Relaxed structures from a DFT study of Ga on Al's site in Al7BN8 (Cm)

They can include metastable forms and reference structures, such as a clean host or a free molecule. Learned potentials proposed many of the starting structures, and made any amorphous part.

A periodic cell (Al41B6GaN48), relaxed in HSE06:
96
Lattice="9.7657 0 0.0055 4.8829 -9.1373 0.0027 -0.0177 0 -10.5579" pbc="T T T"
Al 4.991 -6.087 -10.54
N 12.882 -6.092 -10.534
N 8.012 -3.041 -10.537
Al 9.89 -3.047 -10.533
Al 5.019 -0.008 -10.536
N 5.425 -7.641 -9.635
Ga 7.363 -7.648 -9.639
N 10.368 -7.591 -9.633
Al 12.252 -7.583 -9.639
Al 2.485 -4.604 -9.644
N 10.37 -4.595 -9.633
N 5.489 -4.547 -9.635
Al 7.371 -4.528 -9.645
N 5.492 -1.557 -9.635
Al 7.372 -1.559 -9.64
Al 2.49 -1.502 -9.645
N 10.374 -1.497 -9.634
Al 4.954 -4.584 -7.856
Al 9.838 -4.559 -7.854
Al 4.954 -1.515 -7.857
Al 9.841 -1.538 -7.854
Al 4.94 -7.605 -7.847
Al 9.848 -7.632 -7.849
N 12.791 -7.485 -7.787
N 3.035 -4.705 -7.798
N 7.918 -4.443 -7.795
N 7.921 -1.656 -7.794
N 3.035 -1.394 -7.797
N 7.931 -7.754 -7.746
B 7.337 -9.134 -6.99
N 5.54 -6.095 -6.992
Al 7.379 -6.091 -6.971
N 10.588 -6.092 -7.008
B 12.214 -6.095 -6.993
Al 2.5 -3.049 -6.986
N 5.708 -3.049 -7.014
B 7.335 -3.048 -6.997
N 10.426 -3.049 -6.99
N 0.826 -0.001 -7.016
N 5.543 -0.008 -6.989
Al 7.38 -0.006 -6.978
N 12.74 -6.095 -5.4
N 7.859 -3.049 -5.405
N 2.974 -0.005 -5.398
Al 4.876 -6.093 -5.277
Al 9.897 -6.094 -5.25
N 3.136 -3.049 -5.261
Al 5.015 -3.049 -5.258
Al 9.76 -3.048 -5.277
Al 0.134 -0.003 -5.258
Al 4.876 -0.005 -5.276
N 8.021 -0.003 -5.255
N 8.019 -6.091 -5.248
Al 12.262 -7.652 -4.361
N 5.497 -7.59 -4.359
Al 7.38 -7.583 -4.36
N 10.379 -7.644 -4.355
N 5.495 -4.597 -4.357
Al 7.377 -4.602 -4.364
Al 2.497 -4.537 -4.367
N 10.381 -4.543 -4.356
Al 2.496 -1.563 -4.366
N 10.379 -1.553 -4.356
N 5.498 -1.501 -4.358
Al 7.38 -1.492 -4.364
Al 4.967 -7.629 -2.578
Al 9.847 -7.606 -2.575
Al 4.965 -4.558 -2.578
Al 9.847 -4.584 -2.577
Al 4.964 -1.54 -2.58
Al 9.848 -1.514 -2.576
N 12.813 -7.748 -2.515
N 7.928 -7.484 -2.514
N 7.927 -4.697 -2.521
N 3.046 -4.442 -2.52
N 3.045 -1.662 -2.522
N 7.928 -1.393 -2.517
N 5.715 -6.093 -1.733
B 7.345 -6.086 -1.723
N 10.434 -6.094 -1.714
Al 12.272 -6.095 -1.704
B 2.461 -3.051 -1.726
N 5.551 -3.047 -1.712
Al 7.391 -3.045 -1.704
N 10.599 -3.049 -1.733
N 0.667 -0.003 -1.715
Al 2.507 -0.006 -1.716
N 5.718 -0.004 -1.739
B 7.341 -0.002 -1.723
N 7.879 -6.056 -0.152
N 2.985 -3.055 -0.13
N 7.859 -0.004 -0.127
Al 9.775 -6.091 0.001
Al 4.885 -3.05 0.001
N 3.163 -0.039 -0.002
Al 9.756 -0.01 -0.001

A periodic cell (Al41B6GaN48, charge -1, net moment 1 μB), relaxed in HSE06:
96
Lattice="9.7657 0 0.0055 4.8829 -9.1373 0.0027 -0.0177 0 -10.5579" pbc="T T T"
N 7.997 -3.045 -10.533
Al 9.875 -3.036 -10.539
Al 5.004 -0.012 -10.543
Al 12.251 -7.582 -9.681
Al 2.482 -4.598 -9.685
N 5.423 -7.634 -9.638
Ga 7.359 -7.635 -9.64
N 10.364 -7.592 -9.648
N 10.365 -4.588 -9.648
N 5.484 -4.548 -9.639
Al 7.365 -4.534 -9.648
N 5.478 -1.558 -9.631
Al 7.358 -1.563 -9.634
Al 2.476 -1.489 -9.639
N 10.359 -1.489 -9.632
Al 4.93 -7.597 -7.85
Al 9.84 -7.628 -7.864
Al 4.945 -4.587 -7.86
Al 9.83 -4.557 -7.869
Al 4.945 -1.514 -7.854
Al 9.831 -1.531 -7.852
N 12.781 -7.49 -7.832
N 3.026 -4.691 -7.843
N 7.911 -4.443 -7.8
N 7.91 -1.656 -7.788
N 3.026 -1.39 -7.791
N 7.924 -7.752 -7.748
N 5.7 -9.134 -7.016
B 7.338 -9.136 -6.987
Al 12.262 -9.126 -6.975
N 5.531 -6.092 -6.982
Al 7.371 -6.089 -6.966
N 10.572 -6.089 -7.039
B 12.211 -6.093 -7.038
Al 2.497 -3.06 -6.985
N 5.701 -3.047 -7.017
B 7.333 -3.04 -6.994
N 10.421 -3.047 -6.999
N 5.54 -0.002 -6.998
N 12.719 -6.091 -5.521
N 7.862 -3.042 -5.412
N 2.979 -0.006 -5.404
Al 9.766 -9.134 -5.274
N 8.025 -6.088 -5.25
Al 9.911 -6.091 -5.262
N 3.13 -3.068 -5.256
Al 9.766 -3.051 -5.278
Al 5.009 -3.046 -5.259
Al 0.127 0.001 -5.26
N 12.897 -9.116 -5.247
Al 4.842 -6.091 -5.249
N 5.507 -7.6 -4.364
Al 7.383 -7.582 -4.36
N 10.388 -7.638 -4.362
N 5.505 -4.582 -4.366
Al 7.38 -4.598 -4.363
N 10.389 -4.543 -4.362
Al 2.493 -1.569 -4.369
N 10.374 -1.55 -4.359
N 5.494 -1.498 -4.361
Al 7.378 -1.48 -4.365
Al 12.291 -7.588 -4.332
Al 2.525 -4.594 -4.338
Al 4.908 -7.592 -2.595
Al 9.862 -7.609 -2.58
Al 4.908 -4.589 -2.596
Al 9.862 -4.573 -2.581
Al 4.946 -1.549 -2.581
Al 9.831 -1.499 -2.578
N 12.768 -7.873 -2.462
N 7.937 -7.476 -2.516
N 7.936 -4.702 -2.521
N 3.003 -4.308 -2.468
N 3.03 -1.617 -2.527
N 7.916 -1.431 -2.521
Al 12.311 -6.09 -1.808
N 5.535 -9.115 -1.724
Al 7.375 -9.117 -1.715
N 5.736 -6.09 -1.73
B 7.356 -6.082 -1.726
N 10.453 -6.091 -1.733
N 5.536 -3.067 -1.724
Al 7.376 -3.066 -1.707
B 2.451 -3.009 -1.718
N 10.577 -3.02 -1.729
N 5.697 -0.027 -1.735
B 7.33 -0.039 -1.715
N 7.893 -6.052 -0.154
N 2.977 -3.022 -0.113
N 7.85 -0.029 -0.113
Al 5.002 -6.085 0.003
Al 9.79 -6.088 -0.02
N 12.895 -6.088 -0.027
Al 4.876 -3.05 -0.008
N 3.148 -0.029 0.002
Al 9.746 -0.001 -0.01

A periodic cell (Al41B6GaN48, charge -2), relaxed in HSE06:
96
Lattice="9.7657 0 0.0055 4.8829 -9.1373 0.0027 -0.0177 0 -10.5579" pbc="T T T"
N 7.988 -3.049 -10.524
Al 9.866 -3.028 -10.538
N 3.121 -0.024 -10.547
Al 4.995 -0.02 -10.541
N 10.363 -7.596 -9.658
Al 12.252 -7.583 -9.717
Al 2.485 -4.597 -9.721
N 10.366 -4.583 -9.658
N 5.424 -7.63 -9.638
Ga 7.358 -7.627 -9.636
N 5.486 -4.552 -9.64
Al 7.365 -4.541 -9.645
N 5.473 -1.563 -9.622
Al 7.353 -1.57 -9.618
Al 2.471 -1.482 -9.622
N 10.354 -1.484 -9.623
Al 4.926 -7.592 -7.85
Al 9.839 -7.629 -7.872
N 12.779 -7.499 -7.872
N 3.026 -4.681 -7.884
Al 4.942 -4.591 -7.86
Al 9.83 -4.557 -7.878
N 7.911 -4.444 -7.798
N 7.908 -1.656 -7.773
Al 4.942 -1.516 -7.846
Al 9.829 -1.53 -7.844
N 3.024 -1.391 -7.777
N 7.923 -7.753 -7.744
N 10.56 -6.09 -7.063
B 12.215 -6.094 -7.08
N 5.699 -9.133 -7.013
Al 12.265 -9.109 -6.966
N 5.529 -6.092 -6.974
Al 7.369 -6.089 -6.956
Al 2.5 -3.078 -6.976
N 10.422 -3.051 -7
N 5.701 -3.048 -7.013
B 7.336 -3.036 -6.982
B 2.458 -0.002 -6.98
N 5.542 0.001 -6.999
N 12.706 -6.091 -5.623
N 7.869 -3.036 -5.409
N 2.987 -0.011 -5.402
Al 5.006 -9.132 -5.251
Al 9.778 -9.128 -5.268
Al 9.931 -6.091 -5.268
Al 5.005 -3.052 -5.253
Al 9.777 -3.058 -5.272
N 12.896 -9.09 -5.235
Al 4.809 -6.092 -5.224
N 8.036 -6.089 -5.248
N 3.129 -3.094 -5.244
N 5.522 -7.605 -4.366
Al 7.391 -7.583 -4.354
N 10.398 -7.635 -4.363
N 5.521 -4.577 -4.367
Al 7.388 -4.598 -4.357
N 10.399 -4.547 -4.361
Al 2.495 -1.583 -4.364
N 5.494 -1.499 -4.36
Al 7.38 -1.464 -4.36
N 10.374 -1.55 -4.359
Al 12.325 -7.508 -4.286
Al 2.559 -4.674 -4.292
Al 4.86 -7.564 -2.608
Al 9.885 -7.614 -2.579
Al 4.86 -4.618 -2.608
Al 9.885 -4.569 -2.579
Al 4.937 -1.562 -2.578
Al 9.822 -1.486 -2.575
N 7.952 -7.47 -2.513
N 7.95 -4.708 -2.517
N 3.024 -1.58 -2.525
N 7.911 -1.468 -2.519
N 12.742 -7.968 -2.417
N 2.977 -4.213 -2.423
Al 12.349 -6.09 -1.915
N 5.526 -9.098 -1.727
Al 7.367 -9.094 -1.713
N 5.756 -6.091 -1.728
B 7.363 -6.081 -1.73
N 10.47 -6.091 -1.74
N 5.527 -3.085 -1.726
Al 7.368 -3.088 -1.706
B 2.447 -2.969 -1.706
N 10.562 -2.996 -1.719
N 5.682 -0.052 -1.725
B 7.326 -0.076 -1.704
N 7.905 -6.052 -0.148
N 12.896 -6.088 -0.07
N 2.975 -2.995 -0.094
N 7.848 -0.055 -0.093
Al 14.625 -9.135 -0.01
Al 4.999 -6.085 -0.009
Al 9.805 -6.088 -0.034
Al 4.872 -3.054 -0.01

A periodic cell (Al41B6GaN48, charge -3, net moment 1 μB), relaxed in HSE06:
96
Lattice="9.7657 0 0.0055 4.8829 -9.1373 0.0027 -0.0177 0 -10.5579" pbc="T T T"
N 7.994 -9.124 -10.524
N 7.982 -3.074 -10.511
Al 9.858 -3.032 -10.531
Al 4.984 -0.014 -10.535
N 10.372 -7.601 -9.659
Al 12.257 -7.585 -9.715
Al 2.486 -4.596 -9.718
N 10.369 -4.581 -9.658
N 5.432 -7.629 -9.642
Ga 7.391 -7.532 -9.585
N 5.497 -4.557 -9.644
Al 7.398 -4.618 -9.609
N 5.472 -1.56 -9.62
Al 7.356 -1.582 -9.613
Al 2.475 -1.464 -9.613
N 10.355 -1.487 -9.62
Al 4.943 -7.599 -7.855
Al 9.801 -7.618 -7.877
N 12.79 -7.496 -7.873
N 3.035 -4.689 -7.884
Al 4.959 -4.589 -7.865
Al 9.795 -4.57 -7.88
N 7.906 -1.618 -7.771
Al 4.938 -1.511 -7.84
Al 9.822 -1.538 -7.838
N 3.023 -1.431 -7.768
N 7.911 -7.882 -7.663
N 7.892 -4.316 -7.735
Al 7.406 -6.095 -7.064
N 10.571 -6.091 -7.062
B 12.225 -6.094 -7.087
N 10.422 -9.128 -6.994
Al 12.261 -9.091 -6.963
N 5.547 -6.095 -6.989
Al 2.497 -3.099 -6.97
N 10.42 -3.063 -6.998
N 5.688 -3.033 -7.005
B 7.343 -3.01 -6.975
N 0.804 -0.017 -7.002
B 2.463 -0.041 -6.954
N 12.719 -6.093 -5.632
N 7.866 -3.007 -5.388
N 2.983 -0.046 -5.369
Al 9.773 -9.128 -5.267
Al 4.825 -6.093 -5.251
N 8.028 -6.088 -5.297
Al 9.921 -6.092 -5.279
Al 9.774 -3.059 -5.27
Al 4.995 -3.046 -5.252
Al 0.113 -0.002 -5.25
N 12.886 -9.083 -5.224
N 3.12 -3.103 -5.23
N 5.515 -7.606 -4.376
Al 7.389 -7.584 -4.391
N 10.398 -7.631 -4.365
N 5.514 -4.578 -4.378
Al 7.386 -4.595 -4.399
N 10.401 -4.553 -4.365
Al 12.325 -7.492 -4.281
Al 2.561 -4.692 -4.286
Al 2.49 -1.596 -4.342
N 10.368 -1.555 -4.346
N 5.488 -1.497 -4.349
Al 7.376 -1.456 -4.345
Al 4.863 -7.572 -2.613
Al 9.878 -7.609 -2.584
N 7.947 -7.477 -2.558
N 7.945 -4.691 -2.571
Al 4.863 -4.608 -2.615
Al 9.878 -4.572 -2.585
Al 4.936 -1.557 -2.567
Al 9.819 -1.49 -2.564
N 3.023 -1.58 -2.502
N 7.909 -1.465 -2.502
N 12.746 -7.968 -2.412
N 2.982 -4.211 -2.416
Al 12.343 -6.089 -1.914
N 5.737 -6.089 -1.756
B 7.367 -6.075 -1.781
N 5.529 -9.099 -1.726
Al 7.371 -9.075 -1.701
N 10.467 -6.09 -1.737
N 5.53 -3.083 -1.725
Al 7.372 -3.102 -1.698
B 2.455 -2.966 -1.694
N 10.561 -3 -1.714
B 7.334 -0.077 -1.694
N 5.68 -0.046 -1.72
N 7.899 -6.036 -0.297
N 12.9 -6.087 -0.071
N 2.981 -2.988 -0.087
N 7.856 -0.061 -0.091
Al 14.638 -9.133 -0.003
Al 5.01 -6.086 -0.016
Al 9.777 -6.09 -0.025
Al 4.883 -3.057 -0.002

A periodic cell (Al41B6GaN48, charge +4), relaxed in HSE06:
96
Lattice="9.7657 0 0.0055 4.8829 -9.1373 0.0027 -0.0177 0 -10.5579" pbc="T T T"
Al 10.001 -6.153 -10.497
N 8.003 -3.074 -10.534
Al 9.879 -3.065 -10.546
Ga 7.201 -7.927 -9.72
N 10.521 -7.671 -9.677
Al 12.366 -7.633 -9.678
Al 2.472 -1.576 -9.65
N 5.412 -7.657 -9.639
Al 2.516 -4.628 -9.633
N 5.513 -4.578 -9.637
N 10.368 -4.595 -9.6
N 5.467 -1.587 -9.628
Al 7.356 -1.55 -9.645
N 10.37 -1.51 -9.637
N 8.264 -6.068 -9.505
Al 7.332 -4.337 -9.423
N 8.274 -6.726 -8.38
Al 10.123 -7.55 -7.921
Al 9.789 -1.551 -7.869
Al 4.927 -7.613 -7.808
N 12.789 -7.478 -7.787
N 3.043 -4.713 -7.799
Al 4.934 -4.565 -7.849
Al 9.833 -4.493 -7.809
N 7.889 -1.586 -7.794
Al 4.947 -1.499 -7.847
N 2.989 -1.395 -7.759
N 7.91 -4.196 -7.67
N 10.367 -9.088 -7.015
Al 12.236 -9.128 -6.962
N 5.556 -6.098 -7.014
B 12.253 -6.06 -6.989
N 10.603 -6.029 -7.003
Al 2.488 -3.111 -6.952
N 5.677 -3.016 -7.006
N 10.431 -3.007 -6.966
N 0.856 -0.043 -7.003
Al 7.34 -5.79 -6.945
B 7.332 -2.947 -6.944
B 2.295 -0.449 -6.777
N 2.936 -0.083 -5.452
N 12.726 -6.096 -5.423
N 7.84 -2.996 -5.368
Al 4.855 -6.093 -5.281
N 8 -6.103 -5.301
Al 9.879 -6.094 -5.261
Al 4.993 -3.048 -5.254
Al 9.738 -3.034 -5.255
Al 4.86 -0.018 -5.292
N 7.982 -0.002 -5.253
N 3.119 -3.075 -5.245
Al 0.073 -0.023 -5.228
Al 7.33 -7.618 -4.483
N 5.472 -7.602 -4.384
N 10.334 -7.648 -4.377
Al 12.226 -7.649 -4.379
Al 2.464 -4.559 -4.37
N 5.492 -4.606 -4.372
Al 7.365 -4.571 -4.411
N 10.346 -4.553 -4.356
N 5.461 -1.498 -4.363
Al 2.471 -1.63 -4.318
N 10.37 -1.55 -4.338
Al 7.342 -1.479 -4.339
Al 4.915 -7.677 -2.614
Al 9.834 -7.62 -2.601
N 7.874 -7.466 -2.584
Al 9.83 -4.609 -2.583
Al 4.915 -4.545 -2.613
Al 4.947 -1.558 -2.588
Al 9.816 -1.541 -2.574
N 12.779 -7.769 -2.533
N 7.879 -4.785 -2.548
N 3.008 -4.461 -2.522
N 3.027 -1.693 -2.505
N 7.901 -1.419 -2.506
B 7.205 -6.121 -2.238
N 5.756 -6.121 -1.798
Al 2.483 -0.043 -1.769
N 5.697 -0.018 -1.768
B 7.329 -0.034 -1.752
N 10.388 -6.117 -1.696
Al 12.257 -6.119 -1.731
B 2.438 -3.088 -1.73
N 5.527 -3.074 -1.72
Al 7.353 -3.076 -1.697
N 10.573 -3.078 -1.733
N 0.66 -0.015 -1.723
N 7.862 -0.047 -0.158
N 2.972 -3.092 -0.117
Al 5.019 -6.072 -0.028
N 12.923 -6.103 -0.004
Al 4.877 -3.069 -0.011
N 3.205 -0.079 -0.026
Al 9.716 -0.079 -0.044
Al 5.109 -0.044 -0.006

A periodic cell (Al41B6GaN48, charge -4), relaxed in HSE06:
96
Lattice="9.7657 0 0.0055 4.8829 -9.1373 0.0027 -0.0177 0 -10.5579" pbc="T T T"
Al 4.875 -9.132 -10.545
N 7.998 -9.088 -10.489
Al 4.882 -3.064 -10.54
N 7.989 -3.098 -10.489
Al 9.862 -3.041 -10.511
Al 4.984 -0.009 -10.515
Al 12.272 -7.588 -9.699
Al 2.499 -4.6 -9.702
N 5.449 -7.63 -9.632
N 10.394 -7.607 -9.648
Al 7.436 -4.699 -9.565
N 5.513 -4.563 -9.635
N 10.386 -4.584 -9.647
N 5.48 -1.56 -9.606
Al 7.366 -1.597 -9.598
N 10.365 -1.493 -9.604
Al 2.488 -1.445 -9.591
Ga 7.433 -7.426 -9.511
Al 9.762 -7.609 -7.873
N 12.812 -7.499 -7.86
N 3.055 -4.701 -7.87
Al 4.987 -4.592 -7.856
Al 9.766 -4.595 -7.876
Al 4.971 -7.613 -7.844
N 7.911 -1.592 -7.757
Al 9.824 -1.554 -7.822
Al 4.94 -1.508 -7.824
N 7.882 -4.242 -7.689
N 3.028 -1.47 -7.744
N 7.902 -7.981 -7.584
Al 7.446 -6.111 -7.154
N 10.593 -6.099 -7.05
B 12.241 -6.101 -7.079
N 10.425 -9.123 -6.98
N 5.57 -6.102 -6.988
Al 2.499 -3.126 -6.953
N 10.422 -3.082 -6.985
N 5.683 -3.021 -6.984
B 7.353 -2.985 -6.955
N 0.799 -0.047 -6.975
Al 12.263 -9.077 -6.948
B 2.472 -0.089 -6.912
N 12.738 -6.099 -5.625
N 7.871 -2.986 -5.365
Al 9.775 -9.133 -5.254
Al 4.846 -6.098 -5.263
N 8.033 -6.092 -5.325
Al 9.921 -6.098 -5.279
Al 9.777 -3.068 -5.258
N 2.987 -0.084 -5.32
N 12.885 -9.082 -5.202
N 3.117 -3.116 -5.205
Al 4.991 -3.045 -5.24
Al 0.11 -0.015 -5.234
N 5.517 -7.611 -4.372
Al 7.395 -7.589 -4.412
N 10.404 -7.633 -4.355
N 5.514 -4.582 -4.377
Al 7.39 -4.595 -4.43
N 10.41 -4.563 -4.355
Al 12.331 -7.484 -4.264
Al 2.569 -4.713 -4.267
Al 2.491 -1.614 -4.304
N 10.368 -1.565 -4.322
N 5.492 -1.501 -4.327
Al 7.379 -1.454 -4.319
Al 4.875 -7.582 -2.605
Al 9.881 -7.606 -2.574
N 7.951 -7.483 -2.586
N 7.949 -4.673 -2.613
Al 4.873 -4.601 -2.607
Al 9.879 -4.578 -2.577
N 3.03 -1.581 -2.467
Al 4.943 -1.555 -2.545
N 7.914 -1.467 -2.477
Al 9.825 -1.496 -2.541
N 12.759 -7.971 -2.396
N 2.994 -4.21 -2.397
Al 12.345 -6.09 -1.899
N 5.728 -6.089 -1.773
B 7.379 -6.066 -1.82
N 5.541 -9.102 -1.712
Al 7.384 -9.056 -1.672
N 10.472 -6.091 -1.721
N 5.541 -3.083 -1.71
Al 7.385 -3.117 -1.679
B 2.47 -2.965 -1.667
N 10.568 -3.006 -1.696
B 7.349 -0.08 -1.672
N 5.687 -0.044 -1.703
N 7.898 -6.017 -0.397
N 12.916 -6.089 -0.061
N 2.994 -2.982 -0.068
N 7.872 -0.069 -0.077
Al 5.035 -6.091 -0.01
Al 9.751 -6.095 -0.001

A periodic cell (Al41B6GaN48, charge +4), relaxed in DD-RSH-CAM:
96
Lattice="9.7657 0 0.0055 4.8829 -9.1373 0.0027 -0.0177 0 -10.5579" pbc="T T T"
Al 10.001 -6.147 -10.492
N 8.006 -3.075 -10.535
Al 9.885 -3.065 -10.545
Ga 7.19 -7.939 -9.715
N 10.519 -7.667 -9.678
Al 12.362 -7.632 -9.68
Al 2.475 -1.585 -9.652
N 5.404 -7.653 -9.637
Al 2.515 -4.624 -9.636
N 5.514 -4.576 -9.637
N 10.376 -4.59 -9.596
N 5.467 -1.586 -9.627
Al 7.354 -1.55 -9.647
N 10.373 -1.506 -9.639
N 8.258 -6.069 -9.49
Al 7.329 -4.333 -9.424
N 8.269 -6.716 -8.383
Al 10.141 -7.557 -7.919
Al 4.927 -4.565 -7.851
Al 9.794 -1.548 -7.871
Al 4.921 -7.608 -7.806
N 12.788 -7.485 -7.791
N 3.038 -4.713 -7.8
Al 9.846 -4.482 -7.806
N 7.894 -1.587 -7.798
Al 4.946 -1.505 -7.846
N 2.988 -1.395 -7.758
N 7.913 -4.2 -7.672
N 10.369 -9.096 -7.015
Al 12.237 -9.131 -6.963
N 5.555 -6.094 -7.015
B 12.248 -6.06 -6.979
N 10.601 -6.028 -7.003
N 5.678 -3.022 -7.006
N 10.432 -2.999 -6.962
N 0.855 -0.041 -7.001
Al 7.336 -5.788 -6.938
Al 2.488 -3.112 -6.95
B 7.338 -2.953 -6.946
B 2.293 -0.452 -6.771
N 12.728 -6.096 -5.417
N 7.846 -2.999 -5.368
N 2.939 -0.085 -5.449
Al 4.857 -6.094 -5.283
N 8.004 -6.107 -5.3
Al 9.883 -6.095 -5.257
Al 4.992 -3.046 -5.255
Al 9.743 -3.033 -5.253
Al 4.864 -0.021 -5.292
N 7.982 -0.004 -5.253
N 3.119 -3.075 -5.244
Al 0.072 -0.023 -5.226
Al 7.326 -7.62 -4.486
Al 12.222 -7.654 -4.382
N 5.47 -7.602 -4.384
N 10.331 -7.648 -4.375
Al 2.46 -4.555 -4.372
N 5.489 -4.605 -4.376
Al 7.361 -4.573 -4.419
N 10.343 -4.555 -4.353
N 5.463 -1.5 -4.363
Al 2.469 -1.634 -4.32
Al 7.342 -1.48 -4.344
N 10.369 -1.548 -4.337
Al 4.915 -7.678 -2.614
Al 9.832 -7.621 -2.599
N 7.871 -7.466 -2.588
N 7.878 -4.787 -2.556
Al 9.832 -4.61 -2.582
Al 4.918 -4.541 -2.615
Al 4.951 -1.559 -2.589
Al 9.818 -1.539 -2.574
N 12.778 -7.763 -2.534
N 3.011 -4.464 -2.527
N 3.03 -1.687 -2.509
N 7.903 -1.42 -2.511
B 7.199 -6.12 -2.243
N 5.751 -6.12 -1.797
Al 2.483 -0.043 -1.767
N 5.694 -0.018 -1.768
B 7.327 -0.034 -1.754
N 10.383 -6.118 -1.694
Al 12.252 -6.116 -1.726
B 2.438 -3.09 -1.734
N 5.531 -3.073 -1.72
Al 7.356 -3.076 -1.7
N 10.571 -3.076 -1.734
N 0.662 -0.013 -1.722
N 7.864 -0.046 -0.156
N 2.98 -3.092 -0.119
Al 5.011 -6.067 -0.025
N 12.919 -6.102 -0.003
Al 4.88 -3.067 -0.012
N 3.207 -0.084 -0.024
Al 9.713 -0.077 -0.045
Al 5.111 -0.043 -0.005

A periodic cell (Al41B6GaN48, charge +3, net moment 1 μB), relaxed in DD-RSH-CAM:
96
Lattice="9.7657 0 0.0055 4.8829 -9.1373 0.0027 -0.0177 0 -10.5579" pbc="T T T"
Al 5.073 -0.028 -10.553
Al 9.94 -6.126 -10.454
N 8.007 -3.093 -10.534
Al 9.892 -3.072 -10.534
Ga 7.236 -7.862 -9.692
N 10.522 -7.656 -9.672
Al 12.36 -7.622 -9.67
Al 2.471 -1.558 -9.66
N 5.409 -7.664 -9.645
N 8.194 -6.116 -9.585
Al 2.524 -4.614 -9.638
N 5.509 -4.568 -9.64
N 10.42 -4.575 -9.596
N 5.471 -1.576 -9.628
Al 7.357 -1.563 -9.649
N 10.367 -1.508 -9.637
Al 7.345 -4.398 -9.445
N 8.246 -6.81 -8.359
Al 10.051 -7.524 -7.928
Al 4.942 -4.566 -7.851
Al 9.791 -1.558 -7.87
Al 4.937 -7.607 -7.822
N 12.81 -7.485 -7.785
N 3.057 -4.706 -7.795
Al 9.845 -4.51 -7.826
N 7.89 -1.586 -7.796
Al 4.948 -1.492 -7.848
N 2.988 -1.401 -7.755
N 7.909 -4.215 -7.684
N 10.36 -9.073 -7.02
Al 12.228 -9.115 -6.972
N 5.561 -6.095 -7.012
B 12.243 -6.062 -6.975
N 10.636 -6.034 -6.999
Al 7.36 -5.837 -6.984
Al 2.485 -3.117 -6.953
N 5.678 -3.013 -7.005
B 7.337 -2.963 -6.958
N 10.426 -3.018 -6.966
N 0.853 -0.052 -6.997
B 2.292 -0.453 -6.777
N 12.739 -6.096 -5.403
N 7.845 -3.002 -5.371
N 2.937 -0.086 -5.449
Al 4.861 -6.094 -5.288
N 8.007 -6.109 -5.315
Al 9.891 -6.093 -5.267
Al 4.99 -3.046 -5.255
Al 9.742 -3.041 -5.257
Al 4.865 -0.013 -5.294
N 7.975 -0.002 -5.254
N 3.115 -3.074 -5.242
Al 0.068 -0.023 -5.231
Al 7.331 -7.618 -4.486
N 5.474 -7.604 -4.386
N 10.335 -7.645 -4.368
Al 12.227 -7.649 -4.374
Al 2.467 -4.559 -4.365
N 5.492 -4.603 -4.375
Al 7.364 -4.58 -4.43
N 5.463 -1.497 -4.364
N 10.349 -4.557 -4.349
Al 2.467 -1.629 -4.318
N 10.364 -1.552 -4.339
Al 7.342 -1.483 -4.346
Al 4.915 -7.674 -2.613
Al 9.833 -7.609 -2.588
N 7.871 -7.464 -2.592
N 7.877 -4.784 -2.561
Al 9.833 -4.612 -2.576
Al 4.919 -4.543 -2.612
Al 4.95 -1.553 -2.586
Al 9.818 -1.539 -2.572
N 12.777 -7.759 -2.527
N 3.011 -4.462 -2.519
N 3.029 -1.678 -2.512
N 7.902 -1.425 -2.51
B 7.202 -6.119 -2.241
N 5.754 -6.117 -1.803
Al 2.478 -0.036 -1.751
N 5.693 -0.015 -1.76
N 10.375 -6.111 -1.669
Al 12.244 -6.114 -1.706
B 2.442 -3.082 -1.72
N 5.53 -3.07 -1.722
Al 7.355 -3.08 -1.697
N 10.572 -3.073 -1.73
N 0.655 -0.013 -1.726
B 7.326 -0.033 -1.739
N 7.865 -0.048 -0.155
N 2.989 -3.074 -0.125
Al 5.024 -6.078 -0.014
N 12.934 -6.097 0.001
Al 4.883 -3.06 -0.009
N 3.189 -0.069 -0.023
Al 9.725 -0.065 -0.036
